Relaxed structures from a DFT study of the reaction O-H* + WF6 → O-WF5* + HF (first ligand exchange) on hydroxylated α-Al2O3(0001), with 15.3 bridging OH per nm²

They can include metastable forms and reference structures, such as a clean host or a free molecule. Learned potentials proposed many of the starting structures, and made any amorphous part.

A slab (Al49F5H20O84W), relaxed in r2SCAN+rVV10 with the first 35 atoms held:
159
Lattice="12.5758 0 0 -6.2879 10.891 0 0 0 25" pbc="T T F"
Al 0.001 0 6
Al 8.085 1.556 6
Al 3.594 3.112 6
Al -0.897 4.668 6
Al 7.187 6.224 6
Al 2.696 7.78 6
Al -1.796 9.335 6
O 11.002 0.59 6.137
O 1.299 1.069 6.137
O 3.871 1.453 6.137
O 6.511 2.146 6.137
O 9.383 2.625 6.137
O -0.621 3.009 6.137
O 2.019 3.702 6.137
O 4.892 4.181 6.137
O 7.464 4.565 6.137
O -2.472 5.258 6.137
O 0.401 5.737 6.137
O 2.972 6.121 6.137
O 5.612 6.814 6.137
O -4.091 7.293 6.137
O -1.519 7.677 6.137
O 1.121 8.369 6.137
O 3.994 8.848 6.137
O 6.565 9.233 6.137
O -3.37 9.925 6.137
O -0.498 10.404 6.137
O 2.074 10.789 6.137
Al 5.391 1.038 7.002
Al 0.899 2.594 7.002
Al 8.984 4.149 7.002
Al 4.492 5.705 7.002
Al 0.001 7.261 7.002
Al -4.491 8.817 7.002
Al 3.594 10.373 7.002
Al 2.695 0.517 7.284
Al 10.779 2.072 7.281
Al 6.291 3.63 7.281
Al 1.798 5.187 7.279
Al -2.696 6.743 7.277
Al 5.39 8.3 7.283
Al 0.901 9.856 7.279
O 4.277 0.071 8.281
O 6.789 0.559 8.277
O 9.599 0.931 8.277
O -0.212 1.622 8.28
O 2.297 2.126 8.296
O 5.111 2.494 8.287
O 7.87 3.174 8.279
O 10.38 3.668 8.272
O 0.622 4.046 8.291
O 3.378 4.724 8.289
O 5.886 5.218 8.285
O 8.697 5.597 8.273
O -1.121 6.291 8.267
O 1.4 6.781 8.275
O 4.204 7.149 8.279
O 6.972 7.844 8.275
O -3.091 8.341 8.272
O -0.285 8.714 8.276
O 2.477 9.4 8.275
O 4.993 9.894 8.276
O -4.773 10.271 8.277
Al -0.914 4.667 9.137
Al 7.189 6.223 9.149
Al 8.09 1.55 9.155
Al 3.606 3.108 9.157
Al 2.695 7.784 9.151
Al -1.801 9.339 9.151
Al -6.285 10.888 9.159
Al 5.4 1.033 9.618
Al 0.894 2.588 9.62
Al 8.972 4.141 9.612
Al 4.499 5.703 9.615
Al -0.013 7.287 9.59
Al -4.492 8.816 9.61
Al 3.597 10.368 9.616
O 0.167 5.648 10.42
O 8.313 7.181 10.449
O 3.811 8.727 10.449
O 8.365 0.113 10.461
O 11.191 0.475 10.465
O 1.118 0.966 10.469
O 3.867 1.676 10.461
O 6.701 2.035 10.466
O 9.201 2.514 10.466
O -0.626 3.234 10.456
O 2.224 3.62 10.533
O 4.679 4.086 10.529
O 7.46 4.785 10.461
O -2.298 5.138 10.461
O 2.967 6.297 10.466
O 5.808 6.703 10.45
O -1.521 7.9 10.455
O 1.317 8.233 10.462
O 6.57 9.46 10.456
O -3.18 9.81 10.46
O -0.671 10.291 10.466
Al 1.686 5.225 11.265
Al 2.696 0.496 11.395
Al 10.782 2.062 11.395
Al 6.306 3.639 11.409
Al -2.689 6.739 11.385
Al 5.409 8.299 11.4
Al 0.925 9.829 11.391
Al 12.554 0.007 11.741
Al 8.065 1.57 11.728
Al 3.601 3.078 11.741
Al -0.946 4.672 11.716
Al 7.192 6.252 11.714
Al 2.739 7.769 11.733
Al -1.8 9.346 11.721
O 5.152 2.634 12.55
O 0.643 4.234 12.504
O 6.95 0.423 12.611
O 9.606 1.098 12.567
O -0.419 1.539 12.624
O 2.449 1.976 12.595
H 0.34 2.144 12.648
O 7.66 3.096 12.626
O -2.041 3.547 12.616
O 6.018 5.154 12.567
O 8.72 5.758 12.558
O -1.312 6.203 12.609
O 1.648 6.577 12.561
H -0.584 6.844 12.63
O 4.273 7.366 12.582
O 6.804 7.774 12.594
O -2.935 8.219 12.594
H 7.552 8.392 12.628
O -0.259 8.847 12.565
O 2.285 9.283 12.614
O 5.121 9.774 12.58
O -4.761 10.426 12.564
O -2.21 10.86 12.619
H 4.833 0.579 12.652
H 8.408 3.714 12.678
H 4.575 6.452 12.684
H 3.049 9.882 12.673
O 3.301 4.391 13.215
H 0.744 4.431 13.439
H 5.348 9.416 13.442
H 7.331 0.154 13.451
H 9.781 1.316 13.482
H 2.77 1.72 13.465
H 5.398 2.685 13.473
H -1.67 3.274 13.459
H 6.226 4.944 13.481
H 8.869 5.987 13.475
H 1.807 6.482 13.502
H -2.596 7.956 13.452
H -0.099 9.108 13.472
H -4.591 10.621 13.485
W 3.318 4.449 14.993
F 3.518 2.583 15.1
F 1.449 4.258 15.114
F 5.171 4.642 15.129
F 3.058 6.287 15.09
F 3.302 4.394 16.877

A slab (Al49F5H20O84W), relaxed in r2SCAN+rVV10 with the first 35 atoms held:
159
Lattice="12.5758 0 0 -6.2879 10.891 0 0 0 25" pbc="T T F"
Al 0.001 0 6
Al 8.085 1.556 6
Al 3.594 3.112 6
Al -0.897 4.668 6
Al 7.187 6.224 6
Al 2.696 7.78 6
Al -1.796 9.335 6
O 11.002 0.59 6.137
O 1.299 1.069 6.137
O 3.871 1.453 6.137
O 6.511 2.146 6.137
O 9.383 2.625 6.137
O -0.621 3.009 6.137
O 2.019 3.702 6.137
O 4.892 4.181 6.137
O 7.464 4.565 6.137
O -2.472 5.258 6.137
O 0.401 5.737 6.137
O 2.972 6.121 6.137
O 5.612 6.814 6.137
O -4.091 7.293 6.137
O -1.519 7.677 6.137
O 1.121 8.369 6.137
O 3.994 8.848 6.137
O 6.565 9.233 6.137
O -3.37 9.925 6.137
O -0.498 10.404 6.137
O 2.074 10.788 6.137
Al 5.39 1.038 7.002
Al 0.899 2.594 7.002
Al 8.984 4.149 7.002
Al 4.492 5.705 7.002
Al 0.001 7.261 7.002
Al -4.49 8.817 7.002
Al 3.594 10.373 7.002
Al 2.696 0.517 7.278
Al 10.778 2.075 7.279
Al 6.291 3.631 7.281
Al 1.797 5.188 7.279
Al -2.695 6.743 7.282
Al 5.392 8.299 7.283
Al 0.898 9.857 7.282
O 4.278 0.067 8.279
O 6.791 0.562 8.278
O 9.599 0.934 8.277
O -0.216 1.619 8.28
O 2.299 2.108 8.266
O 5.11 2.489 8.275
O 7.871 3.179 8.28
O 10.384 3.67 8.275
O 0.615 4.046 8.278
O 3.373 4.737 8.291
O 5.889 5.227 8.275
O 8.7 5.602 8.277
O -1.11 6.291 8.281
O 1.402 6.788 8.285
O 4.199 7.15 8.291
O 6.969 7.845 8.276
O -3.091 8.34 8.275
O -0.278 8.714 8.286
O 2.472 9.402 8.287
O 4.989 9.893 8.277
O -4.776 10.267 8.276
Al 3.602 3.096 9.14
Al -0.902 4.665 9.149
Al 8.089 1.559 9.156
Al 7.187 6.224 9.15
Al 2.692 7.79 9.16
Al -1.797 9.339 9.154
Al 6.288 10.882 9.155
Al 5.398 1.038 9.616
Al 0.884 2.569 9.594
Al 8.983 4.154 9.614
Al 4.493 5.708 9.615
Al -0.006 7.274 9.612
Al -4.492 8.822 9.611
Al 3.592 10.382 9.616
O 2.213 3.546 10.424
O 8.36 0.133 10.459
O 11.189 0.486 10.467
O 1.115 0.958 10.461
O 3.879 1.676 10.464
O 6.699 2.041 10.47
O 9.207 2.529 10.469
O -0.607 3.247 10.464
O 4.707 4.075 10.459
O 7.462 4.793 10.46
O -2.278 5.151 10.457
O 0.236 5.651 10.465
O 2.928 6.35 10.509
O 5.796 6.704 10.458
O 8.296 7.191 10.457
O -1.523 7.909 10.459
O 1.298 8.239 10.522
O 3.809 8.737 10.453
O 6.563 9.458 10.458
O -3.183 9.819 10.462
O -0.677 10.302 10.469
Al 1.815 5.088 11.262
Al 2.699 0.522 11.391
Al 10.795 2.092 11.399
Al 6.297 3.637 11.396
Al -2.707 6.751 11.378
Al 5.403 8.301 11.394
Al 0.902 9.874 11.403
Al 12.556 0.021 11.729
Al 8.073 1.588 11.731
Al 3.594 3.132 11.721
Al -0.909 4.721 11.732
Al 7.163 6.247 11.724
Al 2.703 7.836 11.746
Al -1.817 9.363 11.727
O 0.668 4.372 12.535
O 3.142 4.696 12.544
O 4.235 7.327 12.528
O 6.941 0.459 12.614
O 9.619 1.124 12.569
O -0.406 1.552 12.622
O 2.431 2.032 12.591
H 0.375 2.128 12.643
O 5.115 2.671 12.577
O 7.665 3.11 12.625
O -2.009 3.578 12.615
O 6.026 5.122 12.594
H 3.885 5.32 12.59
O 8.704 5.767 12.555
O -1.349 6.241 12.585
O 6.77 7.77 12.616
O -2.956 8.239 12.599
H 7.527 8.378 12.649
O -0.276 8.889 12.587
O 2.306 9.378 12.576
O 5.134 9.787 12.591
H 3.052 10 12.617
O -4.761 10.448 12.56
O -2.221 10.889 12.623
H 4.819 0.612 12.659
H 8.406 3.738 12.657
H -0.672 6.927 12.667
O 1.674 6.939 13.165
H 0.972 4.398 13.445
H 7.294 0.179 13.463
H 9.781 1.339 13.488
H 2.756 1.774 13.457
H 5.292 2.89 13.491
H -1.652 3.317 13.466
H 6.358 4.874 13.46
H 8.896 5.984 13.467
H 4.373 7.406 13.475
H -2.611 7.97 13.454
H -0.139 9.169 13.495
H 5.43 9.508 13.46
H -4.58 10.629 13.481
W 1.534 6.953 14.941
F -0.317 6.817 15.045
F 1.598 5.083 15.066
F 3.394 7.164 15.11
F 1.261 8.796 15.081
F 1.605 6.932 16.83

A slab (Al49F5H20O84W), relaxed in r2SCAN+rVV10 with the first 35 atoms held:
159
Lattice="12.5758 0 0 -6.2879 10.891 0 0 0 25" pbc="T T F"
Al 0.001 0 6
Al 8.085 1.556 6
Al 3.594 3.112 6
Al -0.897 4.668 6
Al 7.187 6.224 6
Al 2.696 7.78 6
Al -1.796 9.335 6
O 11.002 0.59 6.137
O 1.299 1.069 6.137
O 3.871 1.453 6.137
O 6.511 2.146 6.137
O 9.383 2.625 6.137
O -0.621 3.009 6.137
O 2.019 3.702 6.137
O 4.892 4.181 6.137
O 7.464 4.565 6.137
O -2.472 5.258 6.137
O 0.401 5.737 6.137
O 2.972 6.121 6.137
O 5.612 6.814 6.137
O -4.091 7.293 6.137
O -1.519 7.677 6.137
O 1.121 8.369 6.137
O 3.994 8.848 6.137
O 6.565 9.233 6.137
O -3.37 9.925 6.137
O -0.498 10.404 6.137
O 2.074 10.789 6.137
Al 5.391 1.038 7.002
Al 0.899 2.594 7.002
Al 8.984 4.149 7.002
Al 4.492 5.705 7.002
Al 0.001 7.261 7.002
Al -4.491 8.817 7.002
Al 3.594 10.373 7.002
Al 2.695 0.517 7.284
Al 10.779 2.072 7.281
Al 6.291 3.63 7.281
Al 1.798 5.187 7.279
Al -2.696 6.743 7.277
Al 5.39 8.299 7.283
Al 0.901 9.856 7.279
O 4.277 0.071 8.281
O 6.79 0.559 8.277
O 9.6 0.931 8.277
O -0.212 1.622 8.281
O 2.297 2.126 8.296
O 5.111 2.494 8.287
O 7.87 3.174 8.279
O 10.38 3.668 8.271
O 0.622 4.046 8.291
O 3.378 4.724 8.288
O 5.886 5.218 8.285
O 8.697 5.597 8.273
O -1.121 6.291 8.267
O 1.4 6.781 8.275
O 4.204 7.149 8.279
O 6.972 7.844 8.275
O -3.091 8.341 8.272
O -0.285 8.715 8.276
O 2.478 9.4 8.275
O 4.994 9.893 8.276
O -4.773 10.271 8.277
Al -0.914 4.667 9.137
Al 7.189 6.223 9.149
Al 8.09 1.55 9.155
Al 3.606 3.108 9.157
Al 2.695 7.784 9.151
Al -1.801 9.34 9.151
Al -6.285 10.888 9.159
Al 5.4 1.033 9.618
Al 0.894 2.589 9.62
Al 8.973 4.141 9.612
Al 4.5 5.703 9.615
Al -0.012 7.287 9.59
Al -4.492 8.816 9.61
Al 3.597 10.367 9.616
O 0.166 5.647 10.42
O 8.313 7.182 10.449
O 8.365 0.113 10.461
O 11.192 0.474 10.466
O 1.118 0.967 10.471
O 3.866 1.676 10.46
O 6.702 2.035 10.466
O 9.202 2.514 10.466
O -0.627 3.233 10.455
O 2.225 3.62 10.534
O 4.68 4.086 10.528
O 7.461 4.786 10.461
O -2.298 5.138 10.461
O 2.968 6.298 10.466
O 5.808 6.704 10.451
O -1.521 7.901 10.455
O 1.317 8.234 10.46
O 3.812 8.726 10.45
O 6.57 9.46 10.457
O -3.18 9.81 10.461
O -0.672 10.292 10.466
Al 1.686 5.226 11.266
Al 2.697 0.498 11.394
Al 10.783 2.061 11.394
Al 6.307 3.64 11.411
Al -2.689 6.739 11.385
Al 5.409 8.299 11.402
Al 0.925 9.829 11.391
Al 12.554 0.007 11.742
Al 8.066 1.57 11.728
Al 3.602 3.08 11.739
Al -0.946 4.672 11.717
Al 7.192 6.252 11.713
Al 2.739 7.768 11.734
Al -1.801 9.345 11.72
O 5.153 2.638 12.545
O 0.643 4.232 12.501
O 6.949 0.424 12.612
H 4.839 0.575 12.647
O 9.607 1.097 12.566
O -0.419 1.538 12.624
O 2.455 1.978 12.605
H 0.34 2.143 12.65
O 7.662 3.096 12.627
O -2.04 3.546 12.617
O 6.02 5.154 12.566
O 8.72 5.758 12.558
O -1.312 6.203 12.609
O 1.643 6.579 12.555
H -0.582 6.843 12.629
O 4.271 7.364 12.586
O 6.804 7.774 12.595
O -2.936 8.22 12.594
H 7.553 8.391 12.628
O -0.26 8.848 12.565
O 2.285 9.283 12.613
O 5.121 9.774 12.582
O -4.76 10.429 12.564
O -2.208 10.861 12.619
H 8.41 3.713 12.678
H 4.576 6.45 12.682
H 3.048 9.883 12.672
O 3.303 4.403 13.21
H 0.754 4.389 13.441
H 5.349 9.416 13.443
H 7.33 0.154 13.451
H 9.783 1.314 13.481
H 2.797 1.707 13.462
H 5.389 2.654 13.472
H -1.671 3.273 13.46
H 6.224 4.954 13.483
H 8.869 5.988 13.475
H 1.79 6.485 13.497
H -2.596 7.957 13.452
H -0.099 9.108 13.472
H -4.593 10.624 13.486
W 3.313 4.453 14.988
F 3.7 2.617 15.079
F 1.473 4.073 15.099
F 5.13 4.842 15.142
F 2.87 6.259 15.095
F 3.285 4.378 16.872
